Relaxed point defects in PdGeS3 (C2/m)

Each is one defect in a periodic cell, named by the atoms that it adds and removes. Nearby atoms may have rearranged, and its site needn't be the most stable one. Unless it was free, the lattice is the bulk crystal's, which may come from another functional.

Ge in place of one S atom (Ge11Pd10S29, charge -2), loosely relaxed in r2SCAN+rVV10:
50
Lattice="4.4528 -1.7311 8.723 7.0923 8.6557 0.011 -7.0923 8.6557 -0.011" pbc="T T T"
S -1.702 3.381 0.064
S 5.288 8.594 0.196
S -1.772 13.815 0.194
S -1.929 6.941 0.322
S -1.991 10.335 0.35
Ge 5.554 10.363 1.543
Ge -1.586 5.115 1.591
Ge 5.503 6.873 1.618
Ge -1.647 12.115 1.655
Ge -1.795 8.623 1.805
S 0.508 1.7 2.443
S 0.495 5.186 2.454
S 0.338 8.651 2.522
S 0.439 12.088 2.495
S 0.476 15.548 2.475
S 3.747 3.61 3.039
S 3.865 10.399 3.031
S 3.791 6.942 3.079
S 3.862 13.785 3.052
S -3.462 8.67 3.291
Pd 0.382 3.452 4.027
Pd 0.355 6.909 4.066
Pd 7.464 8.641 4.051
Pd 0.338 10.373 4.095
Pd 0.371 13.833 4.065
Pd 4.152 8.68 4.597
Pd 4.159 12.114 4.625
Pd 4.118 5.246 4.655
Pd -3.156 6.888 4.747
Pd 3.987 1.807 4.755
S 0.663 1.728 5.57
S 0.695 5.171 5.575
S 7.76 6.924 5.607
S 0.618 8.638 5.619
S 0.704 12.129 5.609
S 4.007 6.988 6.225
S 4.014 10.39 6.212
S 4.039 3.556 6.28
S 4.02 13.793 6.268
Ge 3.48 0.048 6.377
Ge -1.221 8.691 7.022
Ge 6.111 3.474 7.112
Ge -0.99 5.227 7.071
Ge 6.073 6.952 7.084
Ge 6.08 10.412 7.071
S 6.528 1.757 8.439
S -0.603 6.932 8.419
S 6.461 12.119 8.445
S 6.402 5.244 8.477
S 6.372 8.686 8.468

Ge in place of one S atom (Ge11Pd10S29), loosely relaxed in r2SCAN+rVV10:
50
Lattice="4.4528 -1.7311 8.723 7.0923 8.6557 0.011 -7.0923 8.6557 -0.011" pbc="T T T"
S -1.939 3.406 0.23
S -1.813 6.882 0.19
S -1.279 10.375 0.18
S -1.849 13.85 0.235
S 5.155 8.646 0.257
Ge 1.355 10.415 0.283
Ge -1.617 5.146 1.608
Ge -1.47 8.556 1.611
Ge -1.442 12.17 1.634
Ge 5.471 6.925 1.661
Ge 5.465 10.357 1.661
S 0.428 5.115 2.531
S 0.414 1.693 2.558
S 0.547 8.571 2.558
S 0.595 12.159 2.559
S 0.422 15.594 2.564
S -3.25 8.705 2.938
S 3.872 3.409 2.977
S 3.733 13.884 3.007
S 3.746 6.907 3.083
S 3.73 10.378 3.08
Pd 0.317 3.417 4.141
Pd 0.393 6.868 4.116
Pd 0.446 10.367 4.088
Pd 7.381 8.649 4.178
Pd 0.36 13.864 4.157
Pd 4.151 1.727 4.545
Pd -2.99 6.961 4.511
Pd 4.124 5.161 4.563
Pd 4.059 8.653 4.621
Pd 4.046 12.162 4.561
S 0.707 5.155 5.65
S 0.722 8.634 5.624
S 0.733 12.096 5.634
S 0.592 1.716 5.715
S 7.69 6.944 5.723
S 4.016 0.016 6.127
S 4.042 3.431 6.146
S 3.933 10.464 6.135
S 3.989 13.93 6.12
S 3.963 6.866 6.151
Ge -1.048 5.251 7.029
Ge -1.028 8.669 7.026
Ge 6.093 3.431 7.06
Ge 5.988 6.941 7.19
Ge 5.939 10.406 7.182
S 6.355 1.702 8.449
S -0.756 6.969 8.426
S 6.358 5.109 8.46
S 6.267 12.238 8.457

Ge in place of one S atom (Ge11Pd10S29, charge -1, atomic moments summing to 0.7 μB), loosely relaxed in r2SCAN+rVV10:
50
Lattice="4.4528 -1.7311 8.723 7.0923 8.6557 0.011 -7.0923 8.6557 -0.011" pbc="T T T"
S -1.894 3.448 0.242
S -1.854 6.906 0.206
S 5.249 8.632 0.24
S -1.906 10.391 0.22
S -1.9 13.811 0.255
Ge -1.699 5.203 1.633
Ge 5.47 6.894 1.63
Ge 5.484 10.374 1.625
Ge -1.848 8.639 1.662
Ge -1.718 12.075 1.658
S 0.478 1.742 2.446
S 0.464 15.534 2.45
S 0.383 5.191 2.475
S 0.299 8.649 2.478
S 0.369 12.089 2.488
S 3.677 3.512 3.128
S 3.78 6.942 3.097
S 3.798 10.377 3.095
S 3.701 13.809 3.115
Ge -3.654 8.651 3.308
Pd 0.376 3.462 4.048
Pd 7.607 8.646 4.023
Pd 0.283 6.925 4.05
Pd 0.291 10.37 4.061
Pd 0.371 13.833 4.056
Pd 4.167 8.665 4.633
Pd 3.948 1.835 4.704
Pd 4.11 5.236 4.654
Pd -3.161 6.833 4.71
Pd 4.126 12.095 4.651
S 0.783 1.736 5.573
S 0.681 5.205 5.579
S 7.865 6.916 5.589
S 0.662 8.648 5.58
S 0.678 12.105 5.589
S 3.965 0.016 6.206
S 4.087 6.97 6.229
S 4.103 10.374 6.223
S 4.012 3.637 6.362
S 4.022 13.69 6.376
Ge -1.058 8.676 7.017
Ge 6.087 3.521 7.09
Ge -0.991 5.169 7.08
Ge 6.166 6.944 7.07
Ge 6.181 10.391 7.066
S 6.349 1.748 8.433
S -0.723 6.945 8.424
S 6.501 5.242 8.473
S 6.443 8.667 8.459
S 6.514 12.096 8.465

Ge in place of one S atom (Ge11Pd10S29, charge +2), relaxed in r2SCAN+rVV10:
50
Lattice="4.4528 -1.7311 8.723 7.0923 8.6557 0.011 -7.0923 8.6557 -0.011" pbc="T T T"
S -1.894 6.886 0.232
S -1.905 10.381 0.235
S -2.036 13.806 0.338
S -2.102 3.478 0.41
S 5.096 8.673 0.36
Ge -1.449 8.635 1.538
Ge -1.657 5.235 1.721
Ge 5.455 6.89 1.699
Ge -1.643 12.065 1.682
Ge 5.423 10.395 1.757
S 0.453 5.129 2.449
S 0.599 8.62 2.407
S 0.457 12.122 2.45
S 0.485 15.577 2.443
S 0.456 1.71 2.467
S -3.123 8.646 3.07
S 3.806 6.919 3.215
S 3.781 3.318 3.25
S 3.773 10.455 3.263
S 3.803 14.07 3.323
Pd 0.456 6.901 4
Pd 0.453 10.361 3.991
Pd 0.43 13.833 4.029
Pd 0.389 3.448 4.052
Pd 7.425 8.641 4.062
Pd 4.305 1.534 4.705
Pd 4.096 5.115 4.695
Pd 4.097 8.684 4.738
Pd -2.722 7.226 4.83
Pd 4.101 12.259 4.755
S 0.774 8.64 5.492
S 0.631 1.724 5.603
S 0.704 5.19 5.571
S 7.762 6.916 5.6
S 0.701 12.087 5.557
S 4.009 3.355 6.248
Ge 2.503 -0.054 6.27
S 4.038 6.895 6.259
S 4.004 10.462 6.287
S 4.043 14.014 6.332
Ge -1.18 8.598 6.629
Ge 6.095 3.421 7.042
Ge -0.956 5.238 7.091
Ge 6.068 6.909 7.161
Ge 6.046 10.413 7.166
S 6.172 1.558 8.238
S -0.756 7.08 8.286
S 6.424 5.138 8.459
S 6.421 8.658 8.503
S 6.404 12.163 8.499

Ge in place of one S atom (Ge11Pd10S29, charge +1, atomic moments summing to 0.8 μB), loosely relaxed in r2SCAN+rVV10:
50
Lattice="4.4528 -1.7311 8.723 7.0923 8.6557 0.011 -7.0923 8.6557 -0.011" pbc="T T T"
S -1.826 6.871 0.087
S -1.891 10.388 0.114
S -1.99 3.474 0.303
S 5.144 8.634 0.296
S -1.96 13.806 0.267
Ge -1.917 8.612 1.495
Ge -1.623 5.252 1.605
Ge -1.657 12.036 1.606
Ge 5.422 6.879 1.658
Ge 5.426 10.381 1.666
S 0.45 1.773 2.421
S 0.442 15.502 2.42
S 0.444 5.219 2.475
S 0.144 8.642 2.509
S 0.416 12.062 2.467
S 3.755 6.87 3.142
S 3.763 10.451 3.149
S 3.811 3.211 3.17
S -3.234 5.49 3.171
Ge -3.868 8.605 3.151
Pd 0.377 3.478 4.038
Pd 7.624 8.643 3.979
Pd 0.375 13.814 4.03
Pd 0.242 6.928 4.076
Pd 0.242 10.369 4.07
Pd 4.118 5.081 4.635
Pd 4.096 8.664 4.626
Pd 4.119 12.249 4.645
Pd 4.205 1.462 4.836
Pd -2.827 7.187 4.887
S 0.75 1.741 5.55
S 0.708 5.209 5.584
S 7.855 6.909 5.55
S 0.628 8.656 5.603
S 0.728 12.097 5.572
S 4.056 6.89 6.15
S 4.042 10.452 6.155
S 4.069 3.423 6.259
S 4.031 13.915 6.271
S 4.042 0.034 6.581
Ge 6.13 6.947 7.002
Ge 6.12 10.401 7.01
Ge 6.156 3.497 7.089
Ge -0.957 5.202 7.084
Ge -0.893 8.703 7.24
S 6.439 5.257 8.428
S 6.366 8.671 8.396
S 6.384 12.099 8.444
S -0.667 6.896 8.536
S 6.447 1.827 8.56
